Relaxed structures: Fm-3m TiN(100) on Cmcm VB(010)

5 cells of TiN(100) on 5 of VB(010), with [03-1] along [10-2]; the film is strained by +1.3% and −1.3% in the plane and +0.2% along its normal. The learned potential PET-MAD placed the film on the substrate, for up to three pairs of terminations. DFT then relaxed up to 6 Å on each side of the interface, with the rest of the substrate held and the rest of the film rigid, and the same atoms of each slab alone.

The interface (30 B, 30 N, 30 Ti and 30 V atoms), relaxed in r2SCAN+rVV10:
120
Lattice="-5.9104 3.0308 0 -2.9552 -6.0616 0 0 0 36" pbc="T T F"
V -6.65 -3.031 6.551
V -3.695 -3.031 6.551
V -6.65 0 6.551
V -3.695 0 6.551
V -0.74 0 6.551
B -5.172 -4.549 7.118
B -8.127 -1.519 7.118
B -5.172 -1.519 7.118
B -2.217 -1.519 7.118
B -5.172 1.512 7.118
B -3.695 -4.546 8.124
B -6.65 -1.515 8.124
B -3.695 -1.515 8.124
B -0.74 -1.515 8.124
B -3.695 1.516 8.124
V -8.126 -3.031 8.806
V -5.171 -3.031 8.806
V -2.216 -3.031 8.806
V -5.171 0 8.806
V -2.216 0 8.806
V -3.694 -4.546 10.444
V -6.649 -1.515 10.444
V -3.694 -1.515 10.444
V -0.739 -1.515 10.444
V -3.694 1.516 10.444
B -8.127 -3.031 11.111
B -5.172 -3.031 11.111
B -2.216 -3.031 11.111
B -5.172 0 11.111
B -2.216 0 11.111
B -6.649 -3.031 12.116
B -3.694 -3.031 12.116
B -6.649 0 12.116
B -3.694 0 12.116
B -0.739 0 12.116
V -5.169 -4.544 12.787
V -8.126 -1.515 12.789
V -5.17 -1.512 12.788
V -2.216 -1.513 12.785
V -5.17 1.516 12.79
V -6.643 -3.017 14.441
V -3.691 -3.022 14.443
V -3.689 0.015 14.436
V -0.723 0.003 14.439
V -6.653 0.013 14.45
B -5.166 -4.551 15.12
B -8.121 -1.507 15.139
B -5.18 -1.495 15.116
B -2.203 -1.491 15.116
B -5.158 1.525 15.133
B -3.676 -4.585 16.085
B -6.655 -1.516 16.101
B -3.698 -1.466 16.086
B -6.627 1.542 16.08
B -3.689 1.544 16.089
V -5.023 -3.032 16.728
V -8.084 -3.008 16.831
V -2.274 -2.915 16.825
V -5.195 -0.068 16.797
V -2.277 0.007 16.812
N -3.871 -3.375 18.692
N -1.59 -1.655 18.794
Ti -3.613 -1.337 18.848
N -5.607 -0.96 18.829
N -3.24 0.731 18.844
Ti -4.104 -5.391 18.922
N -8.014 -2.87 18.852
Ti -6.014 -3.279 18.973
Ti -7.582 -0.82 18.976
Ti -5.496 1.163 18.973
Ti -3.876 -3.405 20.975
N -5.938 -3.147 21.006
Ti -8.014 -2.854 20.995
Ti -1.55 -1.629 20.973
N -3.586 -1.328 20.955
Ti -5.618 -0.997 20.981
N -7.718 -0.716 21.01
N -1.218 0.501 20.996
Ti -3.278 0.738 20.969
N -5.357 1.1 21.006
N -3.873 -3.438 23.1
Ti -5.947 -3.153 23.084
N -8.012 -2.841 23.11
N -1.512 -1.625 23.102
Ti -3.573 -1.328 23.085
N -5.644 -1.017 23.105
Ti -7.718 -0.74 23.084
Ti -1.208 0.513 23.091
N -3.284 0.794 23.103
Ti -5.359 1.121 23.089
Ti -3.875 -3.444 25.225
N -5.942 -3.141 25.195
Ti -8.012 -2.837 25.225
Ti -1.511 -1.625 25.225
N -3.578 -1.322 25.195
Ti -5.648 -1.019 25.225
N -7.715 -0.716 25.195
N -1.213 0.496 25.195
Ti -3.284 0.8 25.225
N -5.351 1.102 25.195
N -3.874 -3.445 27.325
Ti -5.944 -3.142 27.305
N -8.011 -2.839 27.325
N -1.51 -1.627 27.325
Ti -3.58 -1.324 27.305
N -5.647 -1.021 27.325
Ti -7.717 -0.717 27.305
Ti -1.216 0.495 27.305
N -3.283 0.798 27.325
Ti -5.353 1.101 27.305
Ti -3.874 -3.446 29.306
Ti -8.011 -2.84 29.306
Ti -1.51 -1.628 29.306
Ti -5.647 -1.022 29.306
Ti -3.283 0.797 29.306
N -5.941 -3.14 29.489
N -3.577 -1.322 29.489
N -7.714 -0.715 29.489
N -1.213 0.497 29.489
N -5.35 1.103 29.489

The strained slab of Fm-3m TiN(100) alone (30 N and 30 Ti atoms), relaxed in r2SCAN+rVV10:
60
Lattice="-5.9104 3.0308 0 -2.9552 -6.0616 0 0 0 24" pbc="T T F"
N -3.847 -3.397 6.675
N -7.984 -2.79 6.675
N -1.483 -1.578 6.675
N -5.62 -0.972 6.675
N -3.256 0.846 6.675
Ti -5.916 -3.094 6.85
Ti -3.551 -1.275 6.85
Ti -7.689 -0.669 6.85
Ti -1.187 0.543 6.85
Ti -5.325 1.149 6.85
N -5.916 -3.093 8.822
N -3.552 -1.275 8.822
N -7.689 -0.669 8.822
N -1.187 0.544 8.822
N -5.325 1.15 8.822
Ti -3.847 -3.396 8.859
Ti -7.984 -2.79 8.859
Ti -1.483 -1.577 8.859
Ti -5.62 -0.971 8.859
Ti -3.256 0.847 8.859
Ti -5.915 -3.094 10.912
Ti -3.551 -1.275 10.912
Ti -7.688 -0.669 10.912
Ti -1.187 0.544 10.912
Ti -5.324 1.149 10.912
N -3.847 -3.396 10.972
N -7.984 -2.79 10.972
N -1.482 -1.578 10.972
N -5.62 -0.972 10.972
N -3.256 0.847 10.972
N -5.914 -3.093 13.044
N -3.55 -1.274 13.044
N -7.687 -0.668 13.044
N -1.186 0.544 13.044
N -5.323 1.15 13.044
Ti -3.847 -3.396 13.074
Ti -7.985 -2.789 13.074
Ti -1.483 -1.577 13.074
Ti -5.62 -0.971 13.074
Ti -3.256 0.847 13.074
N -3.846 -3.397 15.175
Ti -5.917 -3.094 15.155
N -7.984 -2.791 15.175
N -1.482 -1.579 15.175
Ti -3.552 -1.276 15.155
N -5.62 -0.973 15.175
Ti -7.69 -0.67 15.155
Ti -1.188 0.543 15.155
N -3.255 0.846 15.175
Ti -5.325 1.149 15.155
Ti -3.846 -3.398 17.156
Ti -7.983 -2.792 17.156
Ti -1.482 -1.58 17.156
Ti -5.619 -0.974 17.156
Ti -3.255 0.845 17.156
N -5.913 -3.092 17.339
N -3.549 -1.274 17.339
N -7.686 -0.667 17.339
N -1.185 0.545 17.339
N -5.322 1.151 17.339

The interface (30 B, 30 N, 30 Ti and 30 V atoms), relaxed in r2SCAN+rVV10:
120
Lattice="-5.9104 3.0308 0 -2.9552 -6.0616 0 0 0 38.4" pbc="T T F"
B -6.646 -3.033 7.571
B -3.691 -3.033 7.571
B -6.646 -0.002 7.571
B -3.691 -0.002 7.571
B -0.735 -0.002 7.571
V -5.17 -4.546 7.92
V -8.125 -1.515 7.92
V -5.17 -1.515 7.92
V -2.214 -1.515 7.92
V -5.17 1.515 7.92
V -6.649 -3.032 9.678
V -3.693 -3.032 9.678
V -6.649 -0.001 9.678
V -3.693 -0.001 9.678
V -0.738 -0.001 9.678
B -5.171 -4.548 10.3
B -8.127 -1.517 10.3
B -5.171 -1.517 10.3
B -2.216 -1.517 10.3
B -5.171 1.514 10.3
B -3.694 -4.547 11.329
B -6.649 -1.516 11.329
B -3.694 -1.516 11.329
B -0.739 -1.516 11.329
B -3.694 1.515 11.329
V -8.126 -3.031 12.003
V -5.171 -3.031 12.003
V -2.216 -3.031 12.003
V -5.171 0 12.003
V -2.216 0 12.003
V -3.701 -4.541 13.642
V -6.641 -1.525 13.642
V -3.698 -1.524 13.638
V -6.649 1.514 13.629
V -3.689 1.521 13.638
B -8.12 -3.017 14.301
B -2.222 -3.049 14.301
B -5.171 -0.023 14.307
B -2.215 0.019 14.308
B -5.171 -3.033 14.366
B -6.647 -0.012 15.322
B -3.693 -0.002 15.309
B -0.739 0.008 15.321
B -6.645 -3.026 15.367
B -3.697 -3.04 15.367
V -2.227 -1.525 15.911
V -5.159 1.519 15.912
V -8.126 -1.518 15.982
V -5.175 -4.555 16.073
V -5.166 -1.511 16.072
V -6.646 0.041 17.593
V -3.694 -0.005 17.565
V -0.741 -0.048 17.592
V -3.664 -3.078 17.961
V -6.675 -2.997 17.958
B -2.226 -1.527 17.959
B -5.161 1.518 17.96
B -8.124 -1.521 18.111
B -5.245 -4.773 18.722
B -5.093 -1.304 18.724
Ti -3.307 -5.379 20.138
Ti -2.711 -1.25 20.063
Ti -7.033 -0.705 20.14
Ti -4.673 1.229 20.064
N -4.895 -0.939 20.229
N -2.49 0.918 20.227
N -3.146 -3.267 20.254
Ti -5.171 -3.041 20.298
N -7.195 -2.816 20.256
N -6.648 1.502 20.365
N -3.393 -5.46 22.322
N -2.807 -1.218 22.325
Ti -4.872 -0.893 22.321
N -6.947 -0.626 22.323
Ti -2.513 0.868 22.32
N -4.577 1.193 22.325
Ti -3.102 -3.32 22.367
N -5.17 -3.043 22.369
Ti -7.238 -2.765 22.368
Ti -6.647 1.501 22.351
Ti -3.393 -5.467 24.461
N -3.099 -3.346 24.472
Ti -5.17 -3.045 24.456
N -7.24 -2.742 24.472
Ti -2.793 -1.227 24.471
N -4.871 -0.92 24.456
Ti -6.947 -0.623 24.461
N -2.513 0.894 24.456
Ti -4.591 1.2 24.471
N -6.647 1.502 24.487
N -3.395 -5.47 26.566
Ti -3.102 -3.348 26.596
N -5.168 -3.045 26.566
Ti -7.239 -2.742 26.596
N -2.804 -1.227 26.566
Ti -4.875 -0.923 26.596
N -6.942 -0.621 26.566
Ti -2.51 0.895 26.596
N -4.577 1.198 26.566
Ti -6.648 1.501 26.596
Ti -3.398 -5.471 28.677
N -3.101 -3.35 28.696
Ti -5.171 -3.047 28.677
N -7.238 -2.743 28.696
Ti -2.807 -1.228 28.677
N -4.874 -0.925 28.696
Ti -6.944 -0.622 28.677
N -2.51 0.893 28.696
Ti -4.58 1.196 28.677
N -6.647 1.5 28.696
Ti -3.1 -3.351 30.677
Ti -7.238 -2.744 30.677
Ti -4.873 -0.926 30.677
Ti -2.509 0.892 30.677
Ti -6.647 1.499 30.677
N -3.394 -5.469 30.861
N -5.168 -3.044 30.861
N -2.803 -1.226 30.861
N -6.941 -0.62 30.861
N -4.577 1.199 30.861
